Relaxed crystal structures

YSF (P-6m2), relaxed in r2SCAN:
{"group": "P-6m2", "cell": {"a": 3.902, "c": 3.837}, "sites": [["Y", "1a", 0, 0, 0], ["F", "1c", "1/3", "2/3", 0], ["S", "1f", "2/3", "1/3", 0.5]]}

YHF2 (Fm-3m), relaxed in r2SCAN:
{"group": "Fm-3m", "cell": {"a": 5.496}, "sites": [["Y", "4a", 0, 0, 0], ["H", "4b", 0.5, 0.5, 0.5], ["F", "8c", 0.25, 0.25, 0.25]]}

YHF2 (Pnma), relaxed in r2SCAN:
{"group": "Pnma", "cell": {"a": 6.312, "b": 6.874, "c": 4.366}, "sites": [["Y", "4c", 0.1322, 0.25, 0.0551], ["H", "4c", 0.4749, 0.25, 0.9076], ["F", "8d", 0.1637, 0.5626, 0.8695]]}

Y2NF3 (P-4m2), relaxed in r2SCAN:
{"group": "P-4m2", "cell": {"a": 3.854, "c": 5.527}, "sites": [["Y", "2g", 0, 0.5, 0.2189], ["N", "1a", 0, 0, 0], ["F", "1b", 0.5, 0.5, 0], ["F", "1c", 0.5, 0.5, 0.5], ["F", "1d", 0, 0, 0.5]]}
